Relaxed structures: I4/mcm Cr5B3(112) on Fm-3m TiN(100)

2 cells of Cr5B3(112) on 10 of TiN(100), with [11-1] along [011]; the film is strained by −2.1% and −3.9% in the plane and +1.5% along its normal. The learned potential PET-MAD placed the film on the substrate, for up to three pairs of terminations. DFT then relaxed up to 6 Å on each side of the interface, with the rest of the substrate held and the rest of the film rigid, and the same atoms of each slab alone.

The interface (48 B, 80 Cr, 60 N and 60 Ti atoms), relaxed in r2SCAN+rVV10:
248
Lattice="5.9858 0 0 0 14.9645 0 0 0 38.4" pbc="T T F"
N 0.001 0 7.303
N 2.994 0 7.303
N 0.001 2.993 7.303
N 2.994 2.993 7.303
N 0.001 5.985 7.303
N 2.994 5.985 7.303
N 0.001 8.978 7.303
N 2.994 8.978 7.303
N 0.001 11.971 7.303
N 2.994 11.971 7.303
Ti 1.496 1.494 7.486
Ti 4.489 1.494 7.486
Ti 1.496 4.487 7.486
Ti 4.489 4.487 7.486
Ti 1.496 7.48 7.486
Ti 4.489 7.48 7.486
Ti 1.496 10.473 7.486
Ti 4.489 10.473 7.486
Ti 1.496 13.466 7.486
Ti 4.489 13.466 7.486
N 1.496 1.495 9.467
N 4.489 1.495 9.467
Ti 2.991 2.991 9.487
Ti 5.984 2.991 9.487
N 1.496 4.488 9.467
N 4.489 4.488 9.467
Ti 2.991 5.984 9.487
Ti 5.984 5.984 9.487
N 1.496 7.48 9.467
N 4.489 7.48 9.467
Ti 2.991 8.977 9.487
Ti 5.984 8.977 9.487
N 1.496 10.473 9.467
N 4.489 10.473 9.467
Ti 2.991 11.969 9.487
Ti 5.984 11.969 9.487
N 1.496 13.466 9.467
N 4.489 13.466 9.467
Ti 2.991 14.962 9.487
Ti 5.984 14.962 9.487
N -0.001 -0.001 11.597
N 2.992 -0.001 11.597
Ti 1.494 1.496 11.567
Ti 4.487 1.496 11.567
N -0.001 2.992 11.597
N 2.992 2.992 11.597
Ti 1.494 4.489 11.567
Ti 4.487 4.489 11.567
N -0.001 5.984 11.597
N 2.992 5.984 11.597
Ti 1.494 7.482 11.567
Ti 4.487 7.482 11.567
N -0.001 8.977 11.597
N 2.992 8.977 11.597
Ti 1.494 10.475 11.567
Ti 4.487 10.475 11.567
N -0.001 11.97 11.597
N 2.992 11.97 11.597
Ti 1.494 13.468 11.567
Ti 4.487 13.468 11.567
N 1.498 1.498 13.689
N 4.486 1.497 13.679
Ti 0.002 2.993 13.69
Ti 2.993 2.995 13.678
N 1.501 4.488 13.669
N 4.486 4.488 13.666
Ti 0.003 5.983 13.69
Ti 2.993 5.982 13.679
N 1.498 7.479 13.689
N 4.486 7.48 13.679
Ti 2.989 8.986 13.7
Ti 5.982 8.982 13.708
N 1.499 10.479 13.704
N 4.487 10.48 13.708
Ti 0.008 11.97 13.712
Ti 2.993 11.971 13.694
N 1.499 13.462 13.704
N 4.487 13.462 13.708
Ti 2.988 14.956 13.7
Ti 5.982 14.959 13.709
N 2.993 0.007 15.796
N 5.982 0.009 15.785
Ti 1.502 1.532 15.808
Ti 4.466 1.52 15.774
N 2.994 3.002 15.826
N 5.978 2.999 15.799
Ti 1.514 4.488 15.76
Ti 4.476 4.488 15.759
N 2.994 5.975 15.826
N 5.978 5.978 15.799
Ti 1.502 7.445 15.808
Ti 4.466 7.457 15.774
N 2.993 8.97 15.795
N 5.982 8.968 15.785
Ti 1.505 10.484 15.836
Ti 4.488 10.503 15.838
Ti 4.488 13.438 15.839
Ti 1.505 13.458 15.836
N 0.011 11.971 15.858
N 2.997 11.971 15.887
Ti 2.989 0.009 17.849
Ti 5.94 0.125 17.822
N 4.496 4.488 17.846
Ti 5.939 8.851 17.822
Ti 2.989 8.967 17.849
N 4.437 1.529 17.921
N 1.504 1.577 17.856
Ti 0.016 3.09 17.877
N 1.505 4.488 17.881
Ti 0.016 5.887 17.877
N 1.503 7.4 17.856
N 4.437 7.448 17.92
N 1.519 10.412 17.945
N 4.518 10.483 17.944
N 1.519 13.528 17.945
N 4.519 13.458 17.944
Ti 0.078 11.97 17.978
Ti 3.04 3.038 18.071
Ti 3.04 5.939 18.066
Ti 2.994 11.97 18.278
Cr 1.49 1.682 19.803
Cr 1.491 7.294 19.803
Cr 1.386 9.935 19.826
Cr 4.834 10.34 19.829
Cr 4.834 13.599 19.829
Cr 1.387 14.005 19.826
B 5.859 0.44 19.946
B 5.859 8.534 19.945
Cr 3.827 0.873 20.04
Cr 3.829 8.1 20.038
Cr 5.405 2.543 20.402
Cr 5.407 6.431 20.404
Cr 0.886 4.487 20.604
Cr 0.729 11.969 20.866
B 4.715 4.487 20.964
Cr 3.081 3.162 21.051
Cr 3.081 5.812 21.05
Cr 3.001 10.708 21.121
Cr 3.001 13.231 21.121
B 4.695 11.969 21.182
Cr 0.076 0.643 21.882
B 4.201 1.605 21.946
B 1.189 2.585 21.874
B 1.19 6.389 21.874
B 4.201 7.369 21.946
Cr 0.077 8.331 21.882
B 4.184 9.166 21.873
B 4.184 14.773 21.874
Cr 2.325 0.712 22.134
Cr 2.325 8.263 22.133
B 1.227 10.135 22.089
B 1.227 13.804 22.089
B 3.667 4.487 22.576
B 3.642 11.969 22.669
Cr 5.306 3.209 22.752
Cr 5.307 5.765 22.752
Cr 5.28 10.691 22.796
Cr 5.28 13.248 22.796
Cr 1.579 4.487 23.005
Cr 1.576 11.969 23.131
Cr 3.062 2.625 23.448
Cr 3.062 6.349 23.448
Cr 3.086 10.096 23.503
Cr 3.086 13.843 23.504
Cr 4.517 0.739 23.872
Cr 4.517 8.235 23.872
Cr 0.836 2.037 24.091
Cr 0.836 6.937 24.091
Cr 0.834 9.509 24.139
Cr 0.834 14.429 24.139
B 2.471 0.755 24.296
B 2.471 8.219 24.296
Cr 3.801 4.487 24.785
Cr 3.807 11.969 24.847
B 4.922 2.613 25.01
B 1.93 3.6 25.01
B 1.93 5.373 25.01
B 4.923 6.361 25.011
B 4.922 10.095 25.01
B 1.93 11.083 25.01
B 1.93 12.856 25.01
B 4.923 13.843 25.011
Cr 0.054 4.487 25.18
Cr 0.054 11.969 25.18
B 1.388 0.746 25.726
B 1.388 8.228 25.726
Cr 3.027 2.026 25.908
Cr 3.027 6.948 25.908
Cr 3.027 9.508 25.908
Cr 3.027 14.43 25.908
Cr 5.324 0.746 26.143
Cr 5.324 8.228 26.143
Cr 0.803 2.61 26.521
Cr 0.802 6.365 26.521
Cr 0.803 10.093 26.521
Cr 0.802 13.847 26.521
Cr 2.288 4.488 26.919
Cr 2.288 11.971 26.919
Cr 4.563 3.187 27.191
Cr 4.562 5.787 27.19
Cr 4.563 10.669 27.191
Cr 4.562 13.269 27.19
B 0.21 4.487 27.31
B 0.21 11.97 27.31
Cr 1.579 0.746 27.899
Cr 1.579 8.229 27.899
B 5.669 1.634 28.084
B 2.703 2.612 28.08
B 2.701 6.363 28.08
B 5.669 7.338 28.084
B 5.669 9.117 28.084
B 2.703 10.094 28.08
B 2.701 13.845 28.08
B 5.669 14.821 28.084
Cr 3.797 0.746 28.225
Cr 3.797 8.228 28.225
B 5.127 4.487 28.746
B 5.127 11.969 28.746
Cr 0.827 3.225 28.859
Cr 0.826 5.748 28.86
Cr 0.827 10.707 28.859
Cr 0.826 13.231 28.86
Cr 3.077 4.487 29.148
Cr 3.077 11.97 29.148
Cr 4.58 2.59 29.734
Cr 4.58 6.386 29.731
Cr 4.58 10.072 29.734
Cr 4.58 13.868 29.731
Cr 0.14 0.748 29.986
Cr 0.14 8.23 29.986
Cr 2.357 2.049 30.258
Cr 2.357 6.926 30.26
Cr 2.357 9.532 30.258
Cr 2.357 14.408 30.26
B 3.96 0.746 30.402
B 3.96 8.229 30.402
Cr 5.316 4.488 30.81
Cr 5.316 11.97 30.81
B 0.44 2.685 30.872
B 0.439 6.295 30.87
B 0.44 10.167 30.872
B 0.439 13.778 30.87
Cr 1.561 4.489 31.071
Cr 1.561 11.971 31.071
B 3.426 3.654 31.151
B 3.426 5.326 31.153
B 3.426 11.136 31.151
B 3.426 12.808 31.153

The strained slab of I4/mcm Cr5B3(112) alone (48 B and 80 Cr atoms), relaxed in r2SCAN+rVV10:
128
Lattice="5.9858 0 0 0 14.9645 0 0 0 25.6" pbc="T T F"
B 5.851 0.744 6.939
B 5.851 8.226 6.939
Cr 1.612 1.908 7.354
Cr 1.612 7.062 7.354
Cr 1.612 9.39 7.354
Cr 1.612 14.545 7.354
Cr 3.748 0.744 7.49
Cr 3.748 8.227 7.49
Cr 5.383 2.602 7.815
Cr 5.383 6.369 7.815
Cr 5.383 10.085 7.815
Cr 5.383 13.851 7.815
Cr 0.837 4.485 8.287
Cr 0.837 11.967 8.287
B 4.706 4.485 8.428
B 4.706 11.968 8.428
Cr 3.073 3.197 8.53
Cr 3.073 5.774 8.53
Cr 3.073 10.679 8.53
Cr 3.073 13.256 8.53
Cr 0.078 0.744 9.181
Cr 0.078 8.226 9.181
B 4.214 1.64 9.342
B 4.214 7.33 9.342
B 4.214 9.123 9.342
B 4.214 14.812 9.342
B 1.204 2.613 9.385
B 1.204 6.357 9.385
B 1.204 10.096 9.385
B 1.204 13.84 9.385
Cr 2.338 0.744 9.571
Cr 2.338 8.227 9.571
B 3.666 4.485 10.065
B 3.666 11.968 10.065
Cr 5.305 3.22 10.231
Cr 5.305 5.751 10.231
Cr 5.305 10.702 10.231
Cr 5.305 13.233 10.231
Cr 1.603 4.485 10.522
Cr 1.603 11.968 10.522
Cr 3.094 2.613 10.909
Cr 3.094 6.358 10.909
Cr 3.094 10.095 10.909
Cr 3.094 13.84 10.909
Cr 4.553 0.744 11.294
Cr 4.553 8.226 11.294
Cr 0.85 2.022 11.534
Cr 0.85 6.949 11.534
Cr 0.85 9.504 11.534
Cr 0.85 14.431 11.534
B 2.493 0.744 11.725
B 2.493 8.227 11.725
Cr 3.821 4.485 12.258
Cr 3.821 11.968 12.258
B 4.941 2.611 12.44
B 1.95 3.599 12.44
B 1.949 5.372 12.44
B 4.942 6.359 12.441
B 4.941 10.094 12.44
B 1.95 11.081 12.44
B 1.949 12.854 12.44
B 4.942 13.841 12.441
Cr 0.074 4.485 12.611
Cr 0.074 11.967 12.611
B 1.407 0.744 13.157
B 1.407 8.226 13.157
Cr 3.047 2.024 13.338
Cr 3.046 6.946 13.338
Cr 3.047 9.507 13.338
Cr 3.046 14.429 13.338
Cr 5.343 0.744 13.574
Cr 5.343 8.226 13.574
Cr 0.822 2.609 13.951
Cr 0.822 6.363 13.952
Cr 0.822 10.091 13.951
Cr 0.822 13.846 13.952
Cr 2.307 4.487 14.35
Cr 2.307 11.969 14.35
Cr 4.582 3.185 14.621
Cr 4.581 5.785 14.621
Cr 4.582 10.667 14.621
Cr 4.581 13.267 14.621
B 0.229 4.486 14.741
B 0.229 11.968 14.741
Cr 1.599 0.745 15.329
Cr 1.599 8.227 15.329
B 5.688 1.633 15.514
B 2.722 2.61 15.511
B 2.721 6.361 15.51
B 5.689 7.337 15.514
B 5.688 9.115 15.514
B 2.722 10.092 15.511
B 2.721 13.844 15.51
B 5.689 14.819 15.514
Cr 3.816 0.744 15.656
Cr 3.816 8.226 15.656
B 5.146 4.485 16.176
B 5.146 11.968 16.176
Cr 0.846 3.224 16.29
Cr 0.846 5.747 16.291
Cr 0.846 10.706 16.29
Cr 0.846 13.229 16.291
Cr 3.097 4.486 16.578
Cr 3.097 11.968 16.578
Cr 4.599 2.588 17.164
Cr 4.599 6.385 17.162
Cr 4.599 10.071 17.164
Cr 4.599 13.867 17.162
Cr 0.16 0.746 17.416
Cr 0.16 8.228 17.416
Cr 2.376 2.048 17.688
Cr 2.376 6.924 17.691
Cr 2.376 9.53 17.688
Cr 2.376 14.407 17.691
B 3.979 0.745 17.832
B 3.979 8.227 17.832
Cr 5.336 4.487 18.241
Cr 5.336 11.969 18.241
B 0.459 2.683 18.302
B 0.459 6.294 18.3
B 0.459 10.165 18.302
B 0.459 13.776 18.3
Cr 1.581 4.487 18.502
Cr 1.581 11.97 18.502
B 3.445 3.653 18.581
B 3.446 5.324 18.583
B 3.445 11.135 18.581
B 3.446 12.807 18.583

The interface (48 B, 80 Cr, 60 N and 60 Ti atoms), relaxed in r2SCAN+rVV10:
248
Lattice="5.9858 0 0 0 14.9645 0 0 0 38.4" pbc="T T F"
N 0.001 0 7.298
N 2.994 0 7.298
N 0.001 2.993 7.298
N 2.994 2.993 7.298
N 0.001 5.985 7.298
N 2.994 5.985 7.298
N 0.001 8.978 7.298
N 2.994 8.978 7.298
N 0.001 11.971 7.298
N 2.994 11.971 7.298
Ti 1.496 1.494 7.481
Ti 4.489 1.494 7.481
Ti 1.496 4.487 7.481
Ti 4.489 4.487 7.481
Ti 1.496 7.48 7.481
Ti 4.489 7.48 7.481
Ti 1.496 10.473 7.481
Ti 4.489 10.473 7.481
Ti 1.496 13.466 7.481
Ti 4.489 13.466 7.481
N 1.496 1.495 9.461
N 4.489 1.495 9.461
Ti 2.991 2.991 9.482
Ti 5.984 2.991 9.482
N 1.496 4.488 9.461
N 4.489 4.488 9.461
Ti 2.991 5.984 9.482
Ti 5.984 5.984 9.482
N 1.496 7.48 9.461
N 4.489 7.48 9.461
Ti 2.991 8.977 9.482
Ti 5.984 8.977 9.482
N 1.496 10.473 9.461
N 4.489 10.473 9.461
Ti 2.991 11.969 9.482
Ti 5.984 11.969 9.482
N 1.496 13.466 9.461
N 4.489 13.466 9.461
Ti 2.991 14.962 9.482
Ti 5.984 14.962 9.482
N -0.001 -0.001 11.591
N 2.992 -0.001 11.591
Ti 1.494 1.496 11.562
Ti 4.487 1.496 11.562
N -0.001 2.992 11.591
N 2.992 2.992 11.591
Ti 1.494 4.489 11.562
Ti 4.487 4.489 11.562
N -0.001 5.984 11.591
N 2.992 5.984 11.591
Ti 1.494 7.482 11.562
Ti 4.487 7.482 11.562
N -0.001 8.977 11.591
N 2.992 8.977 11.591
Ti 1.494 10.475 11.562
Ti 4.487 10.475 11.562
N -0.001 11.97 11.591
N 2.992 11.97 11.591
Ti 1.494 13.468 11.562
Ti 4.487 13.468 11.562
N 1.49 13.467 13.626
N 4.486 13.467 13.643
Ti 2.991 0.004 13.684
Ti 5.974 0.008 13.682
N 1.495 1.508 13.673
N 4.486 1.507 13.673
Ti 2.997 3.014 13.694
Ti 5.984 3.019 13.706
N 1.497 4.498 13.727
N 4.488 4.499 13.707
Ti 0.001 5.985 13.704
Ti 2.995 5.985 13.716
N 1.497 7.472 13.727
N 4.488 7.471 13.707
Ti 2.997 8.956 13.694
Ti 5.984 8.951 13.706
N 1.495 10.462 13.673
N 4.486 10.463 13.673
Ti 2.991 11.965 13.684
Ti 5.975 11.962 13.682
N 2.988 11.973 15.732
Ti 1.469 13.467 15.678
Ti 4.473 13.467 15.721
N 2.988 14.961 15.732
Ti 1.499 1.49 15.765
Ti 4.494 1.494 15.787
N 0 2.978 15.808
N 2.995 2.978 15.83
N 0 8.992 15.808
N 2.995 8.992 15.829
Ti 1.5 10.48 15.765
Ti 4.494 10.475 15.787
N 5.971 11.975 15.764
N 5.971 14.96 15.764
Ti 1.498 4.481 15.895
Ti 4.491 4.499 15.853
N 0.01 5.985 15.901
N 2.981 5.985 15.914
Ti 1.498 7.489 15.895
Ti 4.491 7.471 15.853
Ti 2.882 12.062 17.737
Ti 2.882 14.872 17.737
Ti 0.028 12.036 17.798
N 1.453 13.467 17.786
Ti 0.028 14.899 17.798
N 1.491 1.377 17.919
N 4.506 1.371 17.872
Ti 0.061 2.941 17.864
N 4.487 4.459 17.869
N 4.487 7.511 17.869
Ti 0.061 9.029 17.864
N 1.492 10.593 17.919
N 4.506 10.599 17.872
Ti 3.013 2.828 17.967
N 1.505 4.413 18.033
N 1.505 7.557 18.033
Ti 3.013 9.142 17.967
Ti 0.031 5.985 18.102
Ti 2.932 5.985 18.051
N 4.455 13.467 18.159
Cr 4.279 0.383 19.65
Cr 4.279 11.588 19.65
Cr 4.351 4.269 19.71
Cr 4.351 7.702 19.71
Cr 1.611 1.115 19.999
Cr 1.583 3.853 19.958
Cr 1.583 8.117 19.957
Cr 1.611 10.855 19.999
Cr 5.321 2.287 20.217
Cr 5.32 9.684 20.216
B 3.246 2.387 20.277
B 3.246 9.583 20.277
B 2.722 12.571 20.782
B 2.722 14.364 20.782
B 2.824 5.119 20.983
B 2.824 6.851 20.983
Cr 4.614 13.468 21.124
B 5.827 0.351 21.186
Cr 4.703 5.985 21.225
B 5.827 11.619 21.186
B 5.848 4.133 21.273
B 5.848 7.838 21.273
Cr 0.969 5.985 21.364
Cr 0.919 13.468 21.367
B 2.188 2.3 21.671
B 2.188 9.671 21.671
Cr 3.822 0.985 21.961
Cr 3.861 3.535 22.048
Cr 3.861 8.436 22.048
Cr 3.822 10.985 21.96
Cr 0.197 2.25 22.28
Cr 0.197 9.721 22.279
Cr 1.671 0.366 22.563
Cr 1.687 4.124 22.648
Cr 1.687 7.847 22.648
Cr 1.671 11.604 22.563
Cr 3.147 13.468 22.945
Cr 3.136 5.985 23.041
Cr 5.417 4.695 23.346
Cr 5.417 7.276 23.346
Cr 5.398 12.177 23.297
Cr 5.398 14.758 23.297
B 1.082 5.985 23.489
B 1.078 13.468 23.461
Cr 2.414 2.235 23.997
Cr 2.414 9.735 23.997
B 3.516 0.353 24.151
B 0.552 1.34 24.175
B 0.554 3.127 24.194
B 3.522 4.123 24.192
B 3.522 7.848 24.193
B 0.555 8.844 24.194
B 0.551 10.631 24.175
B 3.516 11.618 24.151
Cr 4.649 2.236 24.334
Cr 4.649 9.734 24.334
B 5.981 5.985 24.901
B 5.981 13.468 24.901
Cr 1.634 4.705 25.082
Cr 1.634 7.266 25.082
Cr 1.634 12.187 25.082
Cr 1.634 14.748 25.082
Cr 3.931 5.985 25.318
Cr 3.931 13.467 25.318
Cr 5.397 0.375 25.714
Cr 5.395 4.114 25.715
Cr 5.397 7.857 25.714
Cr 5.395 11.596 25.715
Cr 0.875 2.244 26.113
Cr 0.875 9.726 26.113
Cr 3.173 0.963 26.349
Cr 3.171 3.525 26.347
Cr 3.173 8.446 26.349
Cr 3.171 11.007 26.347
B 4.811 2.244 26.515
B 4.811 9.727 26.515
Cr 0.169 5.986 27.08
Cr 0.169 13.469 27.08
B 4.268 5.096 27.236
B 4.267 6.874 27.237
B 4.268 12.578 27.236
B 4.267 14.356 27.237
B 1.292 0.375 27.274
B 1.29 4.114 27.273
B 1.292 7.857 27.274
B 1.29 11.596 27.273
Cr 2.394 5.985 27.423
Cr 2.394 13.468 27.423
B 3.743 2.245 27.941
B 3.743 9.727 27.941
Cr 5.381 0.962 28.101
Cr 5.381 3.527 28.1
Cr 5.381 8.444 28.101
Cr 5.381 11.009 28.1
Cr 1.703 2.245 28.366
Cr 1.703 9.727 28.366
Cr 3.154 0.384 28.789
Cr 3.154 4.106 28.787
Cr 3.154 7.866 28.789
Cr 3.154 11.588 28.787
Cr 4.671 5.986 29.156
Cr 4.671 13.468 29.156
Cr 0.942 4.655 29.528
Cr 0.942 7.317 29.525
Cr 0.942 12.137 29.528
Cr 0.942 14.799 29.525
B 2.566 5.984 29.578
B 2.566 13.467 29.578
Cr 3.916 2.245 30.062
Cr 3.916 9.727 30.062
B 4.991 0.405 30.21
Cr 0.161 2.245 30.194
B 4.991 4.083 30.209
B 4.991 7.888 30.21
Cr 0.161 9.727 30.194
B 4.991 11.565 30.209
B 2.056 1.392 30.389
B 2.058 3.097 30.39
B 2.056 8.874 30.389
B 2.058 10.579 30.39
B 1.593 5.988 31.025
B 1.593 13.47 31.025
Cr 3.24 4.721 31.076
Cr 3.239 7.25 31.072
Cr 3.24 12.204 31.076
Cr 3.239 14.732 31.072
Cr 5.429 5.985 31.154
Cr 5.429 13.467 31.154

The strained slab of I4/mcm Cr5B3(112) alone (48 B and 80 Cr atoms), relaxed in r2SCAN+rVV10:
128
Lattice="5.9858 0 0 0 14.9645 0 0 0 25.6" pbc="T T F"
Cr 4.215 0.323 7.046
Cr 4.215 4.171 7.046
Cr 4.215 7.805 7.046
Cr 4.215 11.654 7.046
B 3.305 2.247 7.462
B 3.305 9.729 7.462
Cr 5.424 2.247 7.556
Cr 5.424 9.729 7.556
Cr 1.684 0.947 7.674
Cr 1.684 3.547 7.674
Cr 1.684 8.43 7.674
Cr 1.684 11.029 7.674
B 2.805 5.136 8.238
B 2.805 6.841 8.238
B 2.805 12.618 8.238
B 2.805 14.323 8.238
Cr 4.695 5.988 8.435
Cr 4.695 13.471 8.435
B 5.847 0.325 8.491
B 5.847 4.169 8.491
B 5.847 7.807 8.491
B 5.847 11.652 8.491
Cr 0.982 5.988 8.681
Cr 0.982 13.471 8.681
B 2.312 2.247 9.132
B 2.312 9.729 9.132
Cr 3.938 0.958 9.293
Cr 3.938 3.537 9.293
Cr 3.938 8.44 9.294
Cr 3.938 11.019 9.293
Cr 0.216 2.247 9.622
Cr 0.216 9.729 9.622
Cr 1.73 0.376 9.957
Cr 1.73 4.119 9.957
Cr 1.73 7.858 9.957
Cr 1.73 11.601 9.957
Cr 3.179 5.988 10.333
Cr 3.179 13.471 10.333
Cr 5.469 4.698 10.654
Cr 5.469 7.279 10.654
Cr 5.469 12.18 10.654
Cr 5.469 14.761 10.654
B 1.131 5.988 10.806
B 1.13 13.47 10.806
Cr 2.466 2.247 11.335
Cr 2.466 9.729 11.335
B 3.577 0.36 11.498
B 0.598 1.356 11.525
B 0.598 3.139 11.525
B 3.576 4.134 11.498
B 3.577 7.842 11.498
B 0.598 8.838 11.525
B 0.598 10.621 11.525
B 3.576 11.617 11.498
Cr 4.699 2.247 11.688
Cr 4.699 9.729 11.688
B 0.048 5.988 12.241
B 0.048 13.47 12.241
Cr 1.686 4.708 12.423
Cr 1.687 7.268 12.423
Cr 1.686 12.19 12.423
Cr 1.687 14.751 12.423
Cr 3.983 5.988 12.658
Cr 3.983 13.47 12.658
Cr 5.449 0.377 13.055
Cr 5.448 4.116 13.056
Cr 5.449 7.86 13.055
Cr 5.448 11.599 13.056
Cr 0.928 2.247 13.453
Cr 0.928 9.729 13.453
Cr 3.225 0.966 13.689
Cr 3.224 3.527 13.688
Cr 3.225 8.448 13.689
Cr 3.224 11.01 13.688
B 4.864 2.247 13.855
B 4.864 9.729 13.855
Cr 0.222 5.989 14.421
Cr 0.222 13.471 14.421
B 1.344 0.378 14.614
B 1.343 4.117 14.614
B 4.321 5.099 14.577
B 4.32 6.877 14.577
B 1.344 7.86 14.614
B 1.343 11.599 14.614
B 4.321 12.581 14.577
B 4.32 14.359 14.577
Cr 2.447 5.988 14.764
Cr 2.447 13.471 14.764
B 3.795 2.247 15.281
B 3.795 9.73 15.281
Cr 5.433 0.965 15.441
Cr 5.434 3.53 15.441
Cr 5.433 8.447 15.441
Cr 5.434 11.012 15.441
Cr 1.755 2.248 15.706
Cr 1.755 9.73 15.706
Cr 3.207 0.386 16.13
Cr 3.206 4.108 16.128
Cr 3.207 7.869 16.13
Cr 3.206 11.591 16.128
Cr 4.723 5.988 16.497
Cr 4.723 13.471 16.497
Cr 0.995 4.657 16.868
B 2.619 5.987 16.918
Cr 0.995 7.32 16.866
Cr 0.995 12.14 16.868
B 2.619 13.469 16.918
Cr 0.995 14.802 16.866
Cr 3.968 2.248 17.402
Cr 3.968 9.73 17.402
Cr 0.213 2.247 17.535
Cr 0.213 9.73 17.535
B 5.044 0.408 17.551
B 5.043 4.085 17.55
B 5.044 7.89 17.551
B 5.043 11.568 17.55
B 2.108 1.395 17.729
B 2.11 3.1 17.731
B 2.108 8.877 17.729
B 2.11 10.582 17.731
Cr 3.293 4.724 18.417
B 1.646 5.99 18.366
Cr 3.292 7.253 18.413
Cr 3.293 12.206 18.417
B 1.646 13.473 18.366
Cr 3.292 14.735 18.413
Cr 5.482 5.988 18.494
Cr 5.482 13.47 18.494
